Relaxed crystal structures

Co2MoAl (Fm-3m), relaxed in r2SCAN:
{"group": "Fm-3m", "cell": {"a": 5.86}, "sites": [["Al", "4a", 0, 0, 0], ["Mo", "4b", 0.5, 0.5, 0.5], ["Co", "8c", 0.25, 0.25, 0.25]]}

Co2NbAl (P63/mmc), relaxed in r2SCAN:
{"group": "P6_3/mmc", "cell": {"a": 4.068, "c": 7.619}, "sites": [["Al", "2a", 0, 0, 0], ["Nb", "2c", "1/3", "2/3", 0.25], ["Co", "4f", "1/3", "2/3", 0.5974]]}

Co2NbAl (I4/mmm), relaxed in r2SCAN:
{"group": "I4/mmm", "cell": {"a": 4.212, "c": 11.822}, "sites": [["Nb", "4e", 0, 0, 0.13], ["Al", "4e", 0, 0, 0.3789], ["Co", "4c", 0, 0.5, 0], ["Co", "4d", 0, 0.5, 0.25]]}
